Relaxed structures: P-6m2 WC(10-10) on P-62m NaO(10-10)

10 cells of WC(10-10) on 3 of NaO(10-10), with [1-216] along [1-210]; the film is strained by +2.3% and −4.2% in the plane and +0.6% along its normal. The learned potential PET-MAD placed the film on the substrate, for up to three pairs of terminations. DFT then relaxed up to 6 Å on each side of the interface, with the rest of the substrate held and the rest of the film rigid, and the same atoms of each slab alone.

The interface (50 C, 72 Na, 72 O and 50 W atoms), relaxed in r2SCAN+rVV10:
244
Lattice="0 6.1055 0 -13.2001 0 0 0 0 46.08" pbc="T T F"
Na -11 4.462 6.696
Na -6.6 4.462 6.696
Na -2.2 4.462 6.696
Na -8.801 2.004 6.941
Na -4.401 2.004 6.941
Na -0.001 2.004 6.941
O -12.451 6.067 6.896
O -9.559 6.073 6.91
O -8.051 6.067 6.896
O -5.159 6.073 6.91
O -3.651 6.067 6.896
O -0.759 6.073 6.91
Na -11.004 0.82 8.542
Na -6.603 0.82 8.542
Na -2.204 0.82 8.542
O -11.765 3.062 8.464
O -10.242 3.068 8.459
O -7.365 3.062 8.464
O -5.842 3.068 8.459
O -2.965 3.062 8.464
O -1.442 3.068 8.459
Na -8.801 4.878 8.624
Na -4.401 4.878 8.624
Na -0.001 4.878 8.624
Na -8.801 2.133 10.127
Na -4.401 2.133 10.127
Na -0.001 2.133 10.127
O -12.433 0.012 10.344
O -9.567 0.009 10.347
O -8.033 0.012 10.344
O -5.167 0.009 10.347
O -3.633 0.012 10.344
O -0.767 0.009 10.347
Na -11 4.172 10.488
Na -6.6 4.172 10.488
Na -2.2 4.172 10.488
Na -11 1.117 11.91
Na -6.6 1.117 11.91
Na -2.2 1.117 11.91
O -12.428 3.053 12.082
O -9.572 3.053 12.082
O -8.028 3.053 12.082
O -5.172 3.053 12.082
O -3.628 3.053 12.082
O -0.772 3.053 12.082
Na -8.8 5.189 12.258
Na -4.4 5.189 12.258
Na 0 5.189 12.258
O -11.762 0 13.844
O -10.238 0 13.844
O -7.362 0 13.844
O -5.838 0 13.844
O -2.962 0 13.844
O -1.438 0 13.844
Na -8.8 1.832 13.844
Na -4.4 1.832 13.844
Na 0 1.832 13.844
Na -11 3.872 13.844
Na -6.6 3.872 13.844
Na -2.2 3.872 13.844
Na -8.8 5.189 15.431
Na -4.4 5.189 15.431
Na 0 5.189 15.431
O -12.428 3.053 15.607
O -9.572 3.053 15.607
O -8.028 3.053 15.607
O -5.172 3.053 15.607
O -3.628 3.053 15.607
O -0.772 3.053 15.607
Na -11 1.117 15.779
Na -6.6 1.117 15.779
Na -2.2 1.117 15.779
Na -11 4.17 17.197
Na -6.6 4.17 17.197
Na -2.2 4.17 17.197
O -12.428 0 17.369
O -9.572 0 17.369
O -8.028 0 17.369
O -5.172 0 17.369
O -3.628 0 17.369
O -0.772 0 17.369
Na -8.8 2.137 17.545
Na -4.4 2.137 17.545
Na 0 2.137 17.545
Na -11 0.819 19.132
Na -6.6 0.819 19.132
Na -2.2 0.819 19.132
O -11.762 3.053 19.132
O -10.238 3.053 19.132
O -7.362 3.053 19.132
O -5.838 3.053 19.132
O -2.962 3.053 19.132
O -1.438 3.053 19.132
Na -8.8 4.885 19.132
Na -4.4 4.885 19.132
Na 0 4.885 19.132
Na -8.8 2.137 20.719
Na -4.4 2.137 20.719
Na 0 2.137 20.719
O -12.428 0 20.894
O -9.572 0 20.894
O -8.028 0 20.894
O -5.172 0 20.894
O -3.628 0 20.894
O -0.772 0 20.894
Na -11 4.17 21.066
Na -6.6 4.17 21.066
Na -2.2 4.17 21.066
Na -10.989 1.123 22.511
Na -6.605 1.114 22.489
Na -2.2 1.127 22.483
O -9.574 3.06 22.637
O -8.037 3.056 22.611
O -5.16 3.068 22.619
O -3.626 3.071 22.586
O -12.429 3.066 22.685
O -0.763 3.071 22.686
Na -13.172 5.213 22.885
Na -8.793 5.173 22.886
Na -4.409 5.191 22.865
Na -8.78 1.761 24.31
Na -4.402 1.77 24.282
Na -2.221 3.985 24.327
O -2.948 0.035 24.443
Na -0.007 1.8 24.389
Na -6.536 3.899 24.437
O -11.767 0.038 24.533
O -10.25 0.022 24.512
O -7.338 0.007 24.467
O -1.433 0.048 24.531
Na -10.99 3.934 24.539
O -5.822 6.102 24.48
O -3.548 3.132 25.805
O -8.006 3.073 25.894
O -9.44 3.035 26.025
O -4.958 2.933 26.097
O -12.681 3.102 26.126
Na -8.736 5.161 26.175
Na -2.401 1.288 26.318
Na -6.558 1.386 26.33
Na -4.493 5.106 26.25
Na -0.024 5.3 26.26
Na -10.961 1.415 26.358
O -0.611 2.685 27.085
C -0.391 2.878 28.44
C -5.678 0.421 28.587
C -12.297 0.466 28.634
C -8.334 5.341 28.642
C -1.691 5.306 28.621
C -9.647 1.668 28.686
C -3.021 1.655 28.662
C -7.011 2.881 28.666
C -10.983 4.118 28.676
C -4.359 4.112 28.723
W -1.058 1.034 29.344
W -7.667 1.057 29.341
W -11.596 2.271 29.342
W -5.03 2.272 29.305
W -8.976 3.503 29.332
W -2.408 3.502 29.32
W -12.938 4.732 29.337
W -6.349 4.724 29.326
W -10.296 5.931 29.339
W -3.699 5.947 29.334
C -10.964 1.054 31.039
C -4.365 1.056 31.018
C -8.321 2.278 31.035
C -1.716 2.28 31.009
C -12.288 3.495 31.014
C -5.683 3.492 31.024
C -9.643 4.717 31.03
C -3.037 4.716 31.031
C -7 5.935 31.027
C -0.403 5.939 31.029
W -8.983 0.443 31.879
W -2.381 0.446 31.875
W -12.942 1.665 31.875
W -6.343 1.664 31.874
W -10.304 2.886 31.877
W -3.701 2.885 31.87
W -7.662 4.107 31.877
W -1.063 4.108 31.874
W -11.623 5.326 31.879
W -5.022 5.328 31.873
C -12.281 0.443 33.556
C -5.681 0.443 33.556
C -9.641 1.664 33.556
C -3.041 1.664 33.556
C -7.001 2.885 33.556
C -0.401 2.885 33.556
C -10.961 4.106 33.556
C -4.361 4.106 33.556
C -8.321 5.328 33.556
C -1.721 5.328 33.556
W -7.664 1.055 34.406
W -1.064 1.055 34.406
W -11.624 2.276 34.406
W -5.024 2.276 34.406
W -8.984 3.497 34.406
W -2.384 3.497 34.406
W -12.944 4.718 34.406
W -6.344 4.718 34.406
W -10.304 5.939 34.406
W -3.704 5.939 34.406
C -10.965 1.054 36.084
C -4.365 1.054 36.084
C -8.325 2.275 36.084
C -1.725 2.275 36.084
C -12.285 3.497 36.084
C -5.685 3.497 36.084
C -9.645 4.718 36.084
C -3.045 4.718 36.084
C -7.005 5.939 36.084
C -0.405 5.939 36.084
W -8.985 0.444 36.949
W -2.385 0.444 36.949
W -12.945 1.665 36.949
W -6.345 1.665 36.949
W -10.305 2.887 36.949
W -3.705 2.887 36.949
W -7.665 4.108 36.949
W -1.065 4.108 36.949
W -11.625 5.329 36.949
W -5.025 5.329 36.949
C -12.288 0.441 38.651
C -5.688 0.441 38.651
C -9.648 1.662 38.651
C -3.048 1.662 38.651
C -7.008 2.883 38.651
C -0.408 2.883 38.651
C -10.968 4.104 38.651
C -4.368 4.104 38.651
C -8.328 5.325 38.651
C -1.728 5.325 38.651
W -7.667 1.053 39.398
W -1.067 1.053 39.398
W -11.627 2.274 39.398
W -5.027 2.274 39.398
W -8.987 3.495 39.398
W -2.387 3.495 39.398
W -12.947 4.716 39.398
W -6.347 4.716 39.398
W -10.307 5.937 39.398
W -3.707 5.937 39.398

The strained slab of P-6m2 WC(10-10) alone (50 C and 50 W atoms), relaxed in r2SCAN+rVV10:
100
Lattice="0 6.1055 0 -13.2001 0 0 0 0 24" pbc="T T F"
C -12.281 0.432 6.628
C -5.681 0.432 6.628
C -9.641 1.653 6.628
C -3.041 1.653 6.628
C -7.001 2.874 6.628
C -0.401 2.874 6.628
C -10.961 4.096 6.628
C -4.361 4.096 6.628
C -8.321 5.317 6.628
C -1.721 5.317 6.628
W -7.661 1.043 7.266
W -1.061 1.043 7.266
W -11.621 2.264 7.266
W -5.021 2.264 7.266
W -8.981 3.485 7.266
W -2.381 3.485 7.266
W -12.941 4.706 7.266
W -6.341 4.706 7.266
W -10.301 5.927 7.266
W -3.701 5.927 7.266
C -10.961 1.043 8.978
C -4.361 1.043 8.978
C -8.321 2.264 8.978
C -1.721 2.264 8.978
C -12.281 3.485 8.978
C -5.681 3.485 8.978
C -9.641 4.706 8.978
C -3.041 4.706 8.978
C -7.001 5.927 8.978
C -0.401 5.927 8.978
W -8.981 0.432 9.821
W -2.381 0.432 9.821
W -12.941 1.653 9.821
W -6.341 1.653 9.821
W -10.301 2.874 9.821
W -3.701 2.874 9.821
W -7.661 4.096 9.821
W -1.061 4.096 9.821
W -11.621 5.317 9.821
W -5.021 5.317 9.821
C -12.28 0.432 11.502
C -5.68 0.432 11.502
C -9.64 1.653 11.502
C -3.04 1.653 11.502
C -7 2.874 11.502
C -0.4 2.874 11.502
C -10.96 4.095 11.502
C -4.36 4.095 11.502
C -8.32 5.316 11.502
C -1.72 5.316 11.502
W -7.662 1.044 12.352
W -1.062 1.044 12.352
W -11.623 2.265 12.352
W -5.022 2.265 12.352
W -8.982 3.486 12.352
W -2.382 3.486 12.352
W -12.943 4.707 12.352
W -6.343 4.707 12.352
W -10.303 5.928 12.352
W -3.703 5.928 12.352
C -10.964 1.043 14.03
C -4.364 1.043 14.03
C -8.324 2.264 14.03
C -1.724 2.264 14.03
C -12.284 3.485 14.03
C -5.684 3.485 14.03
C -9.644 4.706 14.03
C -3.044 4.706 14.03
C -7.004 5.927 14.03
C -0.404 5.927 14.03
W -8.984 0.433 14.895
W -2.384 0.433 14.895
W -12.944 1.654 14.895
W -6.344 1.654 14.895
W -10.304 2.875 14.895
W -3.704 2.875 14.895
W -7.664 4.096 14.895
W -1.063 4.096 14.895
W -11.624 5.318 14.895
W -5.024 5.318 14.895
C -12.287 0.43 16.597
C -5.687 0.43 16.597
C -9.647 1.651 16.597
C -3.047 1.651 16.597
C -7.007 2.872 16.597
C -0.407 2.872 16.597
C -10.967 4.093 16.597
C -4.367 4.093 16.597
C -8.327 5.314 16.597
C -1.727 5.314 16.597
W -7.666 1.041 17.344
W -1.066 1.041 17.344
W -11.626 2.262 17.344
W -5.026 2.262 17.344
W -8.986 3.483 17.344
W -2.386 3.483 17.344
W -12.946 4.705 17.344
W -6.346 4.705 17.344
W -10.306 5.926 17.344
W -3.706 5.926 17.344
